Relaxed structures: RaSr2Se3

Biaxial strain was applied to RaSr2Se3 in the (11-20) plane. Positive strain is tensile. Indices refer to the conventional cell of the ordered crystal (P-3m1). The atoms and the rest of the lattice relaxed, so that the only stress is the imposed one.

RaSr2Se3 (P-3m1), relaxed in PBEsol (our DFT code):
{"group": "P-3m1", "cell": {"a": 4.503, "c": 11.092}, "sites": [["Ra", "1a", 0, 0, 0], ["Se", "1b", 0, 0, 0.5], ["Se", "2d", "1/3", "2/3", 0.1854], ["Sr", "2d", "1/3", "2/3", 0.6574]]}

RaSr2Se3 (P-3m1), relaxed in vdW-DF2 (VASP):
{"group": "P-3m1", "cell": {"a": 4.662, "c": 11.471}, "sites": [["Ra", "1a", 0, 0, 0], ["Se", "1b", 0, 0, 0.5], ["Se", "2d", "1/3", "2/3", 0.1857], ["Sr", "2d", "1/3", "2/3", 0.6576]]}

RaSr2Se3 (P-3m1), relaxed in r2SCAN+D3(BJ)-ATM (our DFT code):
{"group": "P-3m1", "cell": {"a": 4.54, "c": 11.192}, "sites": [["Ra", "1a", 0, 0, 0], ["Se", "1b", 0, 0, 0.5], ["Se", "2d", "1/3", "2/3", 0.1858], ["Sr", "2d", "1/3", "2/3", 0.6573]]}

RaSr2Se3 (P-3m1), -1% biaxial strain in the (11-20) plane, relaxed in r2SCAN (our DFT code):
{"group": "C2/m", "cell": {"a": 7.823, "b": 4.595, "c": 11.128, "beta": 90.0}, "sites": [["Ra", "2a", 0, 0, 0], ["Se", "2c", 0, 0, 0.5], ["Se", "4i", 0.1659, 0.5, 0.1858], ["Sr", "4i", 0.1671, 0.5, 0.6573]]}

RaSr2Se3 (P-3m1), -1% biaxial strain in the (11-20) plane, relaxed in PBEsol (our DFT code):
{"group": "C2/m", "cell": {"a": 7.721, "b": 4.536, "c": 10.982, "beta": 90.0}, "sites": [["Ra", "2a", 0, 0, 0], ["Se", "2c", 0, 0, 0.5], ["Se", "4i", 0.166, 0.5, 0.8142], ["Sr", "4i", 0.1671, 0.5, 0.3428]]}

RaSr2Se3 (P-3m1), -1% biaxial strain in the (11-20) plane, relaxed in vdW-DF2 (VASP):
{"group": "C2/m", "cell": {"a": 7.994, "b": 4.694, "c": 11.357, "beta": 90.0}, "sites": [["Ra", "2a", 0, 0, 0], ["Se", "2c", 0, 0, 0.5], ["Se", "4i", 0.1659, 0.5, 0.814], ["Sr", "4i", 0.1671, 0.5, 0.3426]]}

RaSr2Se3 (P-3m1), +1% biaxial strain in the (11-20) plane, relaxed in r2SCAN (our DFT code):
{"group": "C2/m", "cell": {"a": 7.981, "b": 4.532, "c": 11.353, "beta": 90.0}, "sites": [["Ra", "2a", 0, 0, 0], ["Se", "2c", 0, 0, 0.5], ["Se", "4i", 0.1675, 0.5, 0.8148], ["Sr", "4i", 0.1662, 0.5, 0.3423]]}

RaSr2Se3 (P-3m1), +1% biaxial strain in the (11-20) plane, relaxed in PBEsol (our DFT code):
{"group": "C2/m", "cell": {"a": 7.877, "b": 4.471, "c": 11.203, "beta": 90.0}, "sites": [["Ra", "2a", 0, 0, 0], ["Se", "2c", 0, 0, 0.5], ["Se", "4i", 0.1674, 0.5, 0.8149], ["Sr", "4i", 0.1662, 0.5, 0.3424]]}

RaSr2Se3 (P-3m1), +1% biaxial strain in the (11-20) plane, relaxed in vdW-DF2 (VASP):
{"group": "C2/m", "cell": {"a": 8.156, "b": 4.631, "c": 11.587, "beta": 90.0}, "sites": [["Ra", "2a", 0, 0, 0], ["Se", "2c", 0, 0, 0.5], ["Se", "4i", 0.1674, 0.5, 0.8146], ["Sr", "4i", 0.1662, 0.5, 0.3423]]}

RaSr2Se3 (P-3m1), +2% biaxial strain in the (11-20) plane, relaxed in r2SCAN (our DFT code):
{"group": "C2/m", "cell": {"a": 8.06, "b": 4.502, "c": 11.466, "beta": 90.0}, "sites": [["Ra", "2a", 0, 0, 0], ["Se", "2c", 0, 0, 0.5], ["Se", "4i", 0.1683, 0.5, 0.8152], ["Sr", "4i", 0.1657, 0.5, 0.3422]]}

RaSr2Se3 (P-3m1), +2% biaxial strain in the (11-20) plane, relaxed in PBEsol (our DFT code):
{"group": "C2/m", "cell": {"a": 7.955, "b": 4.44, "c": 11.314, "beta": 90.0}, "sites": [["Ra", "2a", 0, 0, 0], ["Se", "2c", 0, 0, 0.5], ["Se", "4i", 0.1682, 0.5, 0.8153], ["Sr", "4i", 0.1658, 0.5, 0.3422]]}

RaSr2Se3 (P-3m1), +2% biaxial strain in the (11-20) plane, relaxed in vdW-DF2 (VASP):
{"group": "C2/m", "cell": {"a": 8.236, "b": 4.601, "c": 11.701, "beta": 90.0}, "sites": [["Ra", "2a", 0, 0, 0], ["Se", "2c", 0, 0, 0.5], ["Se", "4i", 0.1683, 0.5, 0.1851], ["Sr", "4i", 0.1657, 0.5, 0.6579]]}

RaSr2Se3 (P-3m1), +2% biaxial strain in the (11-20) plane, relaxed in r2SCAN+D3(BJ)-ATM (our DFT code):
{"group": "C2/m", "cell": {"a": 8.021, "b": 4.479, "c": 11.416, "beta": 90.0}, "sites": [["Ra", "2a", 0, 0, 0], ["Se", "2c", 0, 0, 0.5], ["Se", "4i", 0.1682, 0.5, 0.1851], ["Sr", "4i", 0.1657, 0.5, 0.6577]]}

RaSr2Se3 (P-3m1), +2% biaxial strain in the (11-20) plane, other dimensions held, relaxed in r2SCAN (our DFT code):
{"group": "C2/m", "cell": {"a": 8.06, "b": 4.562, "c": 11.466, "beta": 90.0}, "sites": [["Ra", "2a", 0, 0, 0], ["Se", "2c", 0, 0, 0.5], ["Se", "4i", 0.1677, 0.5, 0.8153], ["Sr", "4i", 0.1661, 0.5, 0.3421]]}

RaSr2Se3 (P-3m1), +2% biaxial strain in the (11-20) plane, other dimensions held, relaxed in PBEsol (our DFT code):
{"group": "C2/m", "cell": {"a": 7.955, "b": 4.503, "c": 11.314, "beta": 90.0}, "sites": [["Ra", "2a", 0, 0, 0], ["Se", "2c", 0, 0, 0.5], ["Se", "4i", 0.1676, 0.5, 0.8154], ["Sr", "4i", 0.1661, 0.5, 0.3421]]}

RaSr2Se3 (P-3m1), +2% biaxial strain in the (11-20) plane, other dimensions held, relaxed in vdW-DF2 (VASP):
{"group": "C2/m", "cell": {"a": 8.236, "b": 4.662, "c": 11.701, "beta": 90.0}, "sites": [["Ra", "2a", 0, 0, 0], ["Se", "2c", 0, 0, 0.5], ["Se", "4i", 0.1677, 0.5, 0.185], ["Sr", "4i", 0.166, 0.5, 0.658]]}
